Relaxed structures from a DFT study of an O vacancy near the interface of amorphous Al2O3 on amorphous SiO2

They can include metastable forms and reference structures, such as a clean host or a free molecule. Learned potentials proposed many of the starting structures, and made any amorphous part.

A periodic cell (Al52O147Si35, charge +2), relaxed in r2SCAN:
234
Lattice="11 0 0 0 11 0 0 0 24.3453" pbc="T T T"
Al 2.371 8.374 0.08
Al 5.295 0.941 0.17
Al 2.485 2.878 0.194
O 2.846 6.27 0.198
Si 7.142 7.377 0.267
O 4.192 8.611 0.349
O 1.046 1.906 0.388
Si 8.89 5.095 0.407
O 4.055 2.134 0.559
Al 5.986 4.78 0.597
O 2.412 10.213 0.631
Al 0.921 0.165 0.775
Al 10.504 2.76 0.85
O 9.404 1.502 1.149
O 7.637 4.307 1.136
O 6.06 6.509 1.165
Al 9.845 7.715 1.256
O 8.094 8.261 1.275
O 9.577 5.979 1.618
O 1.848 7.926 1.709
Al 3.88 9.881 1.68
O 5.124 0.124 1.753
O 2.617 3.72 1.785
Al 2.365 6.234 1.951
O 5.421 4.098 2.094
Al 4.146 2.953 2.23
O 10.912 3.517 2.384
O 0.625 10.817 2.504
Al 8.496 1.244 2.563
O 10.506 8.506 2.609
Al 7.378 9.079 2.831
O 7.482 10.817 2.774
Al 5.416 6.755 2.909
O 5.741 8.467 2.872
Al 1.254 9.137 2.896
Al 7.118 4.087 3.015
Al 10.306 5.109 3.011
O 1.173 5.501 3.013
O 7.072 2.249 3.096
Al 1.487 3.65 3.243
O 3.679 6.398 3.173
O 3.053 9.804 3.217
Al 5.916 0.836 3.268
O 4.416 1.958 3.644
O 8.75 4.343 3.693
Al 0.322 0.832 3.916
O 9.61 1.346 3.945
O 1.655 1.958 3.898
O 6.374 5.617 3.92
O 8.344 8.377 4.092
O 10.114 6.264 4.308
Al 10.167 7.988 4.342
O 2.782 4.029 4.433
O 0.955 8.52 4.531
Al 3.856 10.249 4.716
O 5.542 10.794 4.678
Al 3.011 5.728 4.777
Al 3.167 2.306 5.006
Al 9.415 2.395 5.367
O 10.88 3.359 5.358
Al 9.109 5.197 5.353
O 0.245 10.873 5.451
O 2.995 0.512 5.616
O 3.544 8.775 5.652
O 4.402 5.691 5.801
Al 6.212 5.943 5.759
Al 7.866 8.221 5.811
O 7.987 6.395 6.021
Al 1.853 8.305 5.985
O 8.382 3.65 6.066
O 1.98 6.562 6.114
O 7.966 10.047 6.112
Al 6.491 0.029 6.223
O 6.085 7.731 6.162
O 9.819 8.345 6.181
Al 9.684 10.442 6.431
Al 1.585 0.135 6.59
O 6.543 1.672 6.587
O 9.51 1.257 6.703
O 3.546 2.945 6.694
O 10.293 5.492 6.721
Al 4.715 8.509 6.928
Al 10.992 3.943 6.99
O 6.103 4.599 7.023
Al 7.109 3.165 7.144
Al 4.342 4.554 7.256
O 5.587 9.995 7.261
O 1.668 9.503 7.362
Al 9.809 6.931 7.599
O 1.268 1.456 7.693
O 1.561 4.237 7.659
Al 1.844 5.95 7.839
Al 2.518 2.806 8.224
O 10.11 10.507 8.178
Al 10.502 1.333 8.305
O 3.558 5.915 8.31
O 10.144 3.129 8.353
O 0.464 6.987 8.439
O 8.759 8.142 8.517
O 3.989 8.776 8.561
O 8.706 5.719 8.742
O 7.37 3.297 8.95
O 4.257 3.665 8.982
Al 2.413 9.399 9.016
Al 5.703 9.645 9
Al 8.927 9.735 9.221
Al 8.988 4.068 9.307
O 7.319 10.43 9.318
Al 7.734 7.021 9.394
O 6.216 7.952 9.619
O 5.051 0.159 9.716
Al 5.846 3.684 9.819
O 1.944 2.746 9.916
O 2.42 10.874 9.976
Al 3.741 5.367 10.09
O 1.768 5.48 10.137
O 10.825 1.06 10.167
Al 0.68 6.902 10.209
O 1.889 8.233 10.321
O 5.639 5.331 10.382
Al 6.669 0.686 10.499
Al 1.571 1.263 10.777
O 9.507 9.895 10.842
O 8.289 1.266 10.94
O 9.779 4.206 10.863
O 5.913 2.443 11.105
O 7.792 6.806 11.139
O 4.002 6.889 11.129
Al 4.016 10.849 11.094
Si 9.645 0.444 11.194
Al 1.538 3.99 11.228
Al 5.857 7.007 11.205
O 10.349 7.297 11.19
Si 2.934 8.012 11.621
O 3.333 4.181 11.675
O 3.689 9.354 11.893
O 5.832 10.937 11.939
O 3.1 1.017 12.063
Si 9.072 7.126 12.13
O 0.95 2.414 12.153
O 7.575 4.053 12.212
Si 9.157 4.354 12.346
Si 6.446 3.004 12.585
O 0.917 4.985 12.57
O 10.194 0.666 12.714
O 2.015 7.423 12.806
O 6.019 7.814 12.777
O 9.269 5.803 13.041
Si 10.772 2.091 13.236
O 8.612 8.292 13.166
O 5.32 3.893 13.344
Si 3.719 4.059 13.262
O 9.704 3.255 13.369
Si 6.128 0.289 13.483
O 6.888 1.736 13.504
Si 1.667 6.001 13.525
Si 3.292 1.156 13.677
Si 7.095 8.461 13.761
O 3.121 2.728 14.011
O 3.081 5.336 14.046
O 6.926 10.059 14.142
O 4.691 0.543 14.191
O 2.188 0.27 14.473
O 0.186 1.893 14.793
O 0.693 6.383 14.767
O 7.052 7.749 15.238
Si 1.054 0.762 15.478
O 0.129 10.434 15.82
Si 10.95 6.465 16.147
O 10.278 7.984 16.334
O 9.746 5.441 16.448
Si 10.258 9.489 16.675
Si 6.835 7.832 16.811
O 1.612 1.251 16.886
O 5.328 7.356 17.209
O 1.035 6.402 17.337
O 7.134 9.406 17.283
O 8.148 1.188 17.625
O 1.563 3.798 17.565
O 7.728 6.717 17.566
Si 8.794 5.522 17.776
O 3.119 8.345 17.931
O 9.482 10.018 17.933
O 8.151 4.021 17.976
Si 1.725 2.292 18.094
Si 7.913 10.612 18.075
Si 1.751 5.261 18.222
O 3.328 5.681 18.183
Si 4.171 7.049 18.243
Si 7.978 2.533 18.621
O 3.201 2.099 18.762
O 9.71 6.085 18.995
O 0.67 1.846 19.248
O 6.487 2.26 19.232
Si 2.649 9.093 19.221
O 2.465 10.627 19.208
O 7.234 10.724 19.536
O 1.065 5.221 19.689
O 4.627 7.24 19.797
Si 3.269 0.95 19.884
O 9.013 2.433 19.875
O 4.744 0.407 20.087
Si 6.284 0.921 20.146
Si 10.625 5.738 20.301
O 2.38 8.196 20.469
Si 0.739 1.476 20.848
O 9.664 4.715 21.08
Si 3.71 7.425 21.149
O 0.007 0.109 21.242
O 2.356 1.339 21.16
Si 9.484 3.151 21.279
O 0.007 6.846 21.369
O 6.559 1.222 21.663
O 10.969 2.614 21.674
O 3.349 6.09 21.91
O 4.417 8.537 22.037
O 9.963 8.992 22.078
O 8.389 2.87 22.415
Si 10.139 10.527 22.523
Si 0.023 7.88 22.622
O 8.719 0.277 22.665
Si 7.658 1.478 22.83
O 1.558 8.31 22.915
O 2.484 3.984 23.243
Si 3.411 5.282 23.339
Si 5.075 9.106 23.39
O 5.056 10.679 23.366
O 6.51 8.372 23.539
O 4.954 4.864 23.597
O 8.015 6.199 23.877
O 10.893 10.524 23.921
O 10.48 7.398 24.052
O 6.828 1.653 24.185
O 9.98 4.105 24.183

A periodic cell (Al52O147Si35, charge +2), relaxed in r2SCAN:
234
Lattice="11 0 0 0 11 0 0 0 24.3453" pbc="T T T"
O 2.794 6.234 0.171
Si 7.135 7.336 0.193
Al 5.251 0.934 0.287
Al 2.552 2.93 0.264
Al 2.409 8.126 0.272
Si 8.922 5.06 0.432
O 4.245 8.438 0.403
O 1.166 1.881 0.548
Al 5.948 4.697 0.614
Al 1.1 0.091 0.815
O 4.039 2.146 0.778
O 2.43 9.915 0.785
Al 10.61 2.742 0.944
O 7.642 4.296 1.139
O 6.103 6.451 1.135
O 9.443 1.532 1.182
O 8.057 8.252 1.228
Al 9.818 7.723 1.297
O 9.619 5.971 1.636
O 2.663 4.042 1.679
O 5.143 0.037 1.824
O 1.778 7.624 1.838
Al 4.142 9.584 1.85
Al 2.37 5.882 1.989
O 5.433 4.093 2.169
Al 3.999 3.152 2.505
O 10.993 3.558 2.472
O 0.718 10.742 2.529
Al 8.518 1.229 2.569
O 10.472 8.547 2.629
O 5.649 8.479 2.741
Al 7.342 9.079 2.788
O 7.509 10.805 2.776
Al 5.421 6.697 2.85
Al 1.326 9.02 2.885
Al 7.135 4.063 3.019
O 7.11 2.23 3.141
Al 10.313 5.126 3.059
O 3.723 6.298 3.136
Al 5.915 0.828 3.283
O 3.112 9.634 3.277
O 1.272 5.424 3.428
O 4.454 1.903 3.689
O 8.778 4.285 3.732
Al 1.228 3.562 3.792
Al 0.35 0.68 3.943
O 9.683 1.328 3.928
O 6.433 5.652 3.905
O 1.648 1.845 4.064
O 8.262 8.374 4.08
O 2.97 3.856 4.293
O 10.011 6.313 4.281
Al 10.142 8.03 4.349
O 0.95 8.467 4.544
Al 2.938 5.656 4.702
O 5.562 10.73 4.683
Al 3.885 10.144 4.763
Al 3.263 2.159 5.057
Al 9.466 2.436 5.291
O 10.996 3.445 5.268
Al 9.056 5.255 5.364
O 0.258 10.782 5.486
O 3.047 0.408 5.677
O 4.362 5.609 5.735
Al 6.165 5.945 5.731
O 3.534 8.703 5.72
Al 7.836 8.228 5.814
Al 1.838 8.232 6.008
O 8.488 3.661 6.106
O 7.941 6.408 6.054
O 1.975 6.493 6.139
O 6.041 7.727 6.141
O 7.971 10.057 6.12
Al 6.488 0.016 6.231
O 9.788 8.346 6.173
Al 9.68 10.464 6.436
O 6.588 1.672 6.546
Al 1.601 0.066 6.623
O 9.605 1.307 6.638
O 3.558 2.896 6.693
O 10.294 5.519 6.679
Al 10.994 3.983 6.981
O 6.115 4.568 6.958
Al 4.708 8.479 6.991
Al 7.152 3.162 7.124
Al 4.355 4.523 7.223
O 5.595 9.976 7.277
O 1.661 9.443 7.402
O 1.584 4.211 7.625
Al 9.829 6.941 7.609
O 1.295 1.429 7.682
Al 1.887 5.92 7.884
Al 2.535 2.777 8.223
O 10.083 10.55 8.174
Al 10.537 1.351 8.302
O 10.176 3.148 8.337
O 3.622 5.91 8.286
O 0.482 6.963 8.439
O 8.786 8.15 8.53
O 4.006 8.78 8.616
O 8.733 5.721 8.729
O 7.393 3.302 8.927
O 4.284 3.65 8.958
Al 5.716 9.649 9.025
Al 2.418 9.379 9.052
Al 8.939 9.744 9.237
Al 9.007 4.072 9.308
O 7.331 10.43 9.333
Al 7.756 7.019 9.393
O 6.238 7.947 9.62
O 5.067 0.177 9.717
Al 5.868 3.673 9.809
O 1.966 2.733 9.91
O 2.428 10.867 9.985
Al 3.787 5.363 10.082
O 1.813 5.462 10.061
O 10.852 1.083 10.161
Al 0.705 6.876 10.211
O 1.908 8.205 10.344
O 5.669 5.323 10.368
Al 6.688 0.695 10.511
Al 1.596 1.26 10.798
O 9.551 9.915 10.838
O 8.315 1.275 10.928
O 9.798 4.196 10.859
O 5.942 2.448 11.101
O 7.81 6.782 11.13
O 4.029 6.872 11.143
O 10.357 7.288 11.148
Al 4.041 10.849 11.099
Si 9.675 0.465 11.194
Al 1.571 3.987 11.211
Al 5.89 6.999 11.221
Si 2.965 7.999 11.643
O 3.356 4.18 11.66
O 3.73 9.342 11.876
O 5.852 10.94 11.939
O 3.116 1.007 12.066
Si 9.097 7.122 12.11
O 0.985 2.43 12.162
O 7.612 4.042 12.224
Si 9.192 4.35 12.353
O 0.936 5.045 12.488
Si 6.467 3.009 12.589
O 10.228 0.684 12.71
O 2.049 7.439 12.841
O 6.069 7.8 12.794
O 9.296 5.808 13.028
O 8.658 8.322 13.101
Si 10.818 2.091 13.264
O 5.339 3.911 13.326
Si 3.734 4.056 13.256
O 9.763 3.271 13.384
Si 6.149 0.284 13.488
O 6.9 1.737 13.502
Si 1.661 6.006 13.526
Si 3.311 1.143 13.685
Si 7.164 8.464 13.756
O 3.154 2.72 14
O 3.066 5.316 14.036
O 6.957 10.058 14.13
O 4.712 0.529 14.189
O 2.204 0.264 14.471
O 0.649 6.34 14.743
O 0.227 1.875 14.816
O 7.239 7.758 15.226
Si 1.125 0.774 15.534
O 0.209 10.471 15.957
Si 10.967 6.425 16.167
O 10.407 7.978 16.408
O 9.692 5.482 16.46
Si 6.84 7.837 16.77
Si 10.4 9.468 16.81
O 1.774 1.322 16.873
O 5.261 7.427 16.886
O 1.076 6.23 17.29
O 7.162 9.389 17.299
O 7.624 6.674 17.6
O 8.185 1.155 17.665
O 1.86 3.79 17.717
O 2.742 8.337 17.68
Si 8.754 5.524 17.8
Si 4.06 7.324 17.928
O 8.184 3.993 18.032
O 9.524 9.969 18.009
Si 7.958 10.57 18.113
Si 1.92 2.258 18.165
Si 1.893 5.292 18.294
O 3.43 5.864 18.288
Si 8.024 2.494 18.67
O 3.351 1.975 18.868
O 9.686 6.098 19.017
O 0.782 1.814 19.247
Si 3.001 8.925 19.191
O 6.554 2.214 19.324
O 4.482 8.197 19.282
O 2.705 10.478 19.271
O 7.312 10.68 19.587
O 1.09 5.269 19.715
O 9.075 2.379 19.916
Si 3.368 0.793 19.967
Si 6.379 0.868 20.236
O 4.855 0.374 20.302
Si 10.625 5.708 20.29
O 2.158 8.162 20.36
Si 0.803 1.434 20.839
O 9.694 4.663 21.078
O 10.942 0.126 21.212
O 2.386 1.203 21.205
Si 9.554 3.096 21.311
O 10.957 6.778 21.452
O 6.719 1.144 21.747
O 0.062 2.598 21.676
Si 2.84 7.699 21.738
O 3.203 6.152 21.939
O 4.111 8.606 22.131
O 10.006 9.011 22.135
O 8.504 2.816 22.503
Si 10.969 7.841 22.64
Si 10.21 10.564 22.565
O 8.794 0.239 22.914
O 1.668 8.129 22.879
Si 7.726 1.455 22.959
O 2.525 3.912 23.21
Si 3.39 5.252 23.3
O 6.436 8.267 23.439
Si 4.999 9.057 23.405
O 5.049 10.63 23.501
O 4.94 4.87 23.597
O 8.125 6.204 23.875
O 0.134 10.547 23.858
O 10.631 7.499 24.151
O 6.795 1.662 24.257
O 10.062 4.088 24.277

A periodic cell (Al52O147Si35, charge +1, net moment 1 μB), relaxed in r2SCAN:
234
Lattice="11 0 0 0 11 0 0 0 24.3453" pbc="T T T"
Al 5.275 0.93 0.249
Al 2.522 2.933 0.24
O 2.794 6.229 0.182
Si 7.142 7.349 0.187
Al 2.41 8.132 0.257
Si 8.932 5.07 0.418
O 4.244 8.448 0.392
O 1.151 1.878 0.538
Al 5.972 4.723 0.579
O 4.036 2.139 0.71
Al 1.086 0.088 0.806
O 2.443 9.94 0.769
Al 10.593 2.737 0.943
O 7.652 4.302 1.117
O 6.109 6.463 1.132
O 9.434 1.521 1.183
O 8.064 8.268 1.218
Al 9.826 7.732 1.286
O 9.606 5.985 1.628
O 2.674 4.005 1.702
O 5.125 0.07 1.813
O 1.808 7.649 1.839
Al 4.108 9.62 1.821
Al 2.367 5.881 1.997
O 5.445 4.09 2.119
Al 4.057 3.077 2.355
O 10.961 3.542 2.474
O 0.708 10.739 2.522
Al 8.504 1.231 2.568
O 10.479 8.538 2.629
O 5.643 8.486 2.739
Al 5.404 6.706 2.85
Al 7.335 9.082 2.784
O 7.487 10.811 2.776
Al 1.323 9.022 2.893
Al 7.13 4.075 3.004
Al 10.309 5.138 3.042
O 7.094 2.239 3.129
O 3.709 6.285 3.16
Al 5.901 0.843 3.283
O 3.105 9.659 3.271
O 1.216 5.434 3.357
O 4.427 1.959 3.672
O 8.763 4.304 3.716
Al 1.201 3.575 3.795
Al 0.34 0.689 3.932
O 9.663 1.324 3.932
O 6.409 5.647 3.896
O 1.635 1.855 4.034
O 8.261 8.38 4.072
O 10.005 6.314 4.281
Al 10.14 8.028 4.349
O 2.836 3.912 4.456
O 0.949 8.47 4.551
O 5.539 10.762 4.683
Al 2.937 5.674 4.755
Al 3.866 10.166 4.763
Al 3.23 2.208 5.061
Al 9.452 2.428 5.302
O 10.967 3.442 5.269
Al 9.053 5.25 5.357
O 0.248 10.792 5.479
O 3.026 0.434 5.664
Al 6.164 5.949 5.732
O 3.526 8.72 5.717
O 4.369 5.635 5.764
Al 7.834 8.231 5.809
O 7.934 6.409 6.039
Al 1.83 8.245 6.023
O 8.467 3.661 6.092
O 6.041 7.739 6.131
O 7.962 10.063 6.108
Al 6.481 0.023 6.232
O 1.969 6.51 6.167
O 9.78 8.352 6.17
Al 9.672 10.465 6.437
O 6.591 1.676 6.542
Al 1.59 0.081 6.62
O 9.591 1.305 6.648
O 3.582 2.88 6.724
O 10.284 5.519 6.679
Al 10.996 3.986 6.98
O 6.114 4.573 6.963
Al 4.705 8.486 6.985
Al 7.146 3.166 7.129
Al 4.356 4.524 7.244
O 5.59 9.982 7.277
O 1.651 9.46 7.403
O 1.587 4.211 7.619
Al 9.82 6.935 7.621
O 1.28 1.441 7.676
Al 1.882 5.916 7.926
Al 2.534 2.776 8.235
O 10.074 10.549 8.174
Al 10.529 1.354 8.312
O 10.165 3.156 8.332
O 3.622 5.906 8.302
O 0.465 6.964 8.451
O 8.77 8.153 8.524
O 3.993 8.784 8.603
O 8.719 5.724 8.724
O 7.387 3.304 8.93
O 4.285 3.652 8.977
Al 5.703 9.651 9.031
Al 2.411 9.389 9.059
Al 8.93 9.745 9.242
Al 9 4.077 9.312
O 7.319 10.427 9.339
Al 7.742 7.023 9.396
O 6.223 7.947 9.617
O 5.057 0.182 9.716
Al 5.869 3.673 9.826
O 1.953 2.738 9.914
O 1.798 5.462 10.043
O 2.415 10.881 9.977
Al 3.785 5.352 10.1
O 10.841 1.092 10.158
Al 0.692 6.878 10.231
O 1.9 8.204 10.339
O 5.667 5.321 10.377
Al 6.676 0.694 10.525
Al 1.584 1.27 10.817
O 9.551 9.923 10.835
O 8.304 1.274 10.927
O 9.78 4.2 10.863
O 5.933 2.445 11.109
O 7.795 6.778 11.126
O 4.021 6.868 11.139
O 10.33 7.296 11.14
Al 4.031 10.865 11.107
Si 9.669 0.472 11.2
Al 1.551 3.994 11.223
Al 5.883 6.998 11.233
Si 2.961 7.999 11.64
O 3.339 4.184 11.659
O 3.736 9.339 11.843
O 5.824 10.951 11.945
O 3.078 0.997 12.073
Si 9.078 7.128 12.116
O 0.965 2.449 12.166
O 7.599 4.029 12.234
Si 9.179 4.349 12.364
O 0.925 5.085 12.474
Si 6.448 3.004 12.606
O 10.228 0.693 12.704
O 2.048 7.451 12.836
O 6.056 7.791 12.801
O 9.277 5.811 13.026
O 8.629 8.335 13.08
Si 10.815 2.091 13.293
O 5.317 3.914 13.325
Si 3.711 4.052 13.262
O 9.756 3.272 13.387
Si 6.108 0.276 13.506
O 6.863 1.729 13.518
Si 1.642 6.028 13.545
Si 3.25 1.127 13.707
Si 7.15 8.456 13.776
O 3.131 2.714 13.993
O 3.049 5.317 14.031
O 6.91 10.046 14.133
O 4.663 0.518 14.19
O 2.137 0.243 14.459
O 0.223 1.871 14.83
O 0.653 6.376 14.757
O 7.234 7.735 15.225
Si 1.051 0.706 15.57
O 0.114 10.497 16.044
Si 10.985 6.529 16.202
O 9.758 5.492 16.464
O 10.425 8.029 16.46
O 1.824 1.328 16.828
Si 6.908 7.836 16.791
O 5.338 7.381 16.936
Si 10.806 9.415 17.228
O 1.128 6.228 17.286
O 7.189 9.378 17.313
O 7.682 6.657 17.607
O 2.832 8.287 17.631
O 8.238 1.139 17.661
O 1.858 3.773 17.722
Si 8.813 5.511 17.785
O 8.242 3.975 18.011
Si 4.123 7.272 17.951
Si 1.933 2.232 18.135
O 9.56 9.929 18.143
Si 8.061 10.531 18.117
Si 1.922 5.278 18.282
O 3.474 5.815 18.299
Si 8.071 2.473 18.64
O 3.362 1.971 18.858
O 9.722 6.062 19.035
Si 2.998 8.895 19.138
O 0.799 1.765 19.221
O 2.766 10.457 19.217
O 6.593 2.224 19.299
O 4.469 8.143 19.329
O 7.338 10.686 19.575
O 1.139 5.263 19.724
Si 3.397 0.77 19.932
O 9.105 2.377 19.913
Si 6.412 0.871 20.198
O 4.884 0.387 20.294
Si 10.672 5.69 20.289
O 2.139 8.177 20.338
Si 0.821 1.383 20.807
O 9.764 4.646 21.112
O 10.955 0.085 21.215
O 2.401 1.144 21.179
Si 9.599 3.076 21.299
O 10.991 6.765 21.459
O 6.732 1.172 21.72
O 0.099 2.55 21.662
Si 2.839 7.715 21.701
O 3.201 6.171 21.939
O 4.111 8.613 22.119
O 9.989 8.983 22.157
O 8.554 2.802 22.506
Si 10.984 7.83 22.637
Si 10.204 10.542 22.557
O 8.788 0.219 22.907
Si 7.741 1.454 22.927
O 1.68 8.143 22.869
O 2.514 3.932 23.206
Si 3.386 5.268 23.29
O 6.437 8.264 23.429
Si 5.001 9.052 23.386
O 5.068 10.622 23.487
O 4.938 4.883 23.583
O 8.128 6.214 23.866
O 0.114 10.526 23.867
O 6.81 1.666 24.235
O 10.666 7.486 24.157
O 10.078 4.098 24.28

A periodic cell (Al52O147Si35, charge +1, net moment 1 μB), relaxed in r2SCAN:
234
Lattice="11 0 0 0 11 0 0 0 24.3453" pbc="T T T"
Al 5.345 0.964 0.169
Al 2.484 2.863 0.201
O 2.78 6.323 0.242
Si 7.11 7.405 0.231
Al 2.361 8.339 0.191
O 1.041 1.891 0.392
Si 8.876 5.124 0.418
O 4.176 8.625 0.419
O 4.075 2.145 0.548
Al 5.937 4.804 0.589
O 2.368 10.18 0.642
Al 0.876 0.157 0.784
Al 10.508 2.768 0.854
O 7.604 4.338 1.101
O 9.446 1.471 1.163
O 6.066 6.525 1.166
O 8.065 8.315 1.229
Al 9.814 7.751 1.295
O 9.546 6.016 1.636
Al 3.865 9.929 1.693
O 5.12 0.157 1.767
O 2.608 3.69 1.806
O 1.834 7.929 1.803
Al 2.349 6.238 2.014
O 5.402 4.11 2.089
Al 4.146 2.943 2.233
O 10.9 3.504 2.402
O 0.615 10.826 2.523
Al 8.5 1.248 2.566
O 10.486 8.534 2.647
Al 7.368 9.088 2.846
O 7.48 10.825 2.789
Al 5.412 6.76 2.926
O 5.74 8.467 2.9
Al 7.105 4.1 3.009
Al 10.292 5.108 3.009
O 1.149 5.482 3.018
Al 1.243 9.161 2.952
O 7.07 2.26 3.075
O 3.675 6.389 3.211
O 3.048 9.838 3.235
Al 5.917 0.849 3.287
Al 1.475 3.64 3.264
O 4.42 1.973 3.663
O 8.735 4.358 3.676
Al 0.313 0.841 3.938
O 1.657 1.951 3.916
O 6.363 5.611 3.923
O 9.599 1.348 3.961
O 8.333 8.36 4.093
O 10.117 6.257 4.315
Al 10.163 7.979 4.372
O 2.76 4.03 4.461
O 0.959 8.502 4.568
Al 3.86 10.247 4.741
O 5.543 10.798 4.691
Al 3.02 5.716 4.834
Al 3.165 2.305 5.028
Al 9.417 2.376 5.4
O 10.877 3.348 5.37
Al 9.114 5.184 5.36
O 0.244 10.868 5.462
O 2.995 0.506 5.633
O 3.551 8.765 5.664
O 4.42 5.666 5.827
Al 6.219 5.927 5.774
Al 7.867 8.207 5.823
O 7.986 6.38 6.013
Al 1.863 8.285 6.025
O 8.378 3.639 6.055
O 7.971 10.038 6.109
Al 6.499 0.02 6.241
O 2.002 6.548 6.171
O 6.088 7.718 6.171
O 9.812 8.336 6.191
Al 9.684 10.43 6.455
Al 1.586 0.123 6.61
O 6.561 1.666 6.584
O 9.512 1.242 6.73
O 3.561 2.931 6.707
O 10.295 5.483 6.725
Al 4.724 8.499 6.945
Al 0.009 3.94 7.004
O 6.124 4.585 7.037
Al 7.126 3.154 7.163
Al 4.366 4.529 7.291
O 5.601 9.982 7.276
O 1.677 9.495 7.381
Al 9.823 6.906 7.638
O 1.272 1.452 7.698
O 1.581 4.22 7.663
Al 1.874 5.922 7.928
Al 2.535 2.788 8.249
O 10.123 10.491 8.191
Al 10.518 1.324 8.34
O 3.603 5.885 8.341
O 10.151 3.124 8.357
O 0.474 6.973 8.461
O 8.765 8.127 8.528
O 3.996 8.76 8.566
O 8.716 5.702 8.748
O 7.386 3.282 8.963
O 4.283 3.619 8.99
Al 2.428 9.392 9.043
Al 5.719 9.626 9.025
Al 8.948 9.717 9.249
Al 9.001 4.054 9.336
O 7.336 10.406 9.336
Al 7.74 7.003 9.411
O 6.224 7.933 9.638
O 5.071 0.147 9.723
Al 5.863 3.654 9.848
O 1.947 2.735 9.931
O 2.433 10.875 9.976
Al 3.768 5.343 10.134
O 1.786 5.464 10.1
O 10.846 1.059 10.18
Al 0.699 6.889 10.24
O 1.911 8.213 10.332
O 5.654 5.302 10.403
Al 6.687 0.667 10.529
Al 1.593 1.257 10.822
O 8.31 1.249 10.942
O 9.791 4.179 10.886
O 9.549 9.894 10.851
O 5.933 2.42 11.126
O 7.796 6.76 11.143
Al 4.042 10.849 11.113
Si 9.671 0.442 11.22
Al 1.537 3.979 11.247
O 4.025 6.868 11.151
O 10.335 7.276 11.158
Al 5.884 6.982 11.252
Si 2.959 7.996 11.641
O 3.335 4.172 11.677
O 3.726 9.336 11.872
O 5.835 10.927 11.953
O 3.099 1 12.067
Si 9.08 7.106 12.131
O 0.964 2.414 12.183
O 7.603 4.007 12.247
Si 9.184 4.326 12.384
O 0.921 5.027 12.537
Si 6.452 2.981 12.618
O 10.22 0.664 12.728
O 2.032 7.42 12.814
O 6.059 7.769 12.825
O 9.279 5.79 13.044
O 8.633 8.316 13.097
Si 10.813 2.063 13.309
O 5.321 3.891 13.339
Si 3.715 4.038 13.277
O 9.753 3.245 13.408
Si 6.112 0.257 13.514
O 6.869 1.708 13.532
Si 1.652 6.009 13.557
Si 3.256 1.116 13.7
Si 7.156 8.439 13.792
O 3.129 2.7 14.006
O 3.068 5.313 14.046
O 4.665 0.505 14.193
O 6.91 10.027 14.151
O 2.134 0.218 14.427
O 0.224 1.843 14.848
O 0.681 6.395 14.771
O 7.251 7.723 15.246
Si 1.072 0.676 15.56
O 0.144 10.471 16.064
Si 0.015 6.514 16.215
O 9.785 5.48 16.458
O 10.457 8.008 16.505
O 1.885 1.291 16.799
Si 6.936 7.814 16.812
O 5.372 7.338 16.965
O 1.156 6.182 17.293
O 7.215 9.353 17.348
Si 10.84 9.4 17.255
O 8.271 1.109 17.637
O 7.719 6.64 17.625
O 2.861 8.22 17.615
O 1.838 3.716 17.74
Si 8.849 5.494 17.783
O 8.283 3.956 17.993
Si 4.146 7.205 17.96
Si 1.951 2.171 18.122
Si 8.095 10.513 18.13
O 9.593 9.912 18.172
Si 1.942 5.224 18.285
O 3.5 5.743 18.295
Si 8.101 2.45 18.602
O 3.378 1.946 18.864
O 9.764 6.04 19.034
Si 3.011 8.848 19.111
O 0.822 1.635 19.186
O 6.609 2.216 19.234
O 2.822 10.416 19.155
O 4.462 8.071 19.351
O 7.387 10.703 19.595
O 1.177 5.233 19.735
Si 3.428 0.719 19.906
O 9.131 2.341 19.88
Si 6.43 0.889 20.168
O 4.921 0.351 20.263
Si 10.706 5.654 20.289
O 2.123 8.184 20.322
Si 0.846 1.298 20.783
O 9.788 4.606 21.091
O 2.423 1.043 21.16
O 10.95 0.04 21.251
Si 9.663 3.031 21.254
O 0.028 6.709 21.482
O 0.176 2.528 21.584
O 6.705 1.292 21.68
Si 2.808 7.74 21.697
O 3.139 6.202 21.983
O 4.072 8.634 22.144
O 9.938 8.905 22.108
O 8.678 2.713 22.492
Si 10.125 10.461 22.53
Si 10.953 7.793 22.636
O 8.686 0.114 22.807
O 1.637 8.205 22.846
Si 7.758 1.436 22.873
O 2.436 4.014 23.298
Si 3.334 5.33 23.351
Si 4.982 9.108 23.387
O 5.093 10.676 23.408
O 6.39 8.297 23.464
O 4.886 4.946 23.605
O 8.07 6.271 23.873
O 10.947 10.421 23.901
O 6.885 1.671 24.209
O 9.998 4.152 24.237
O 10.666 7.473 24.168
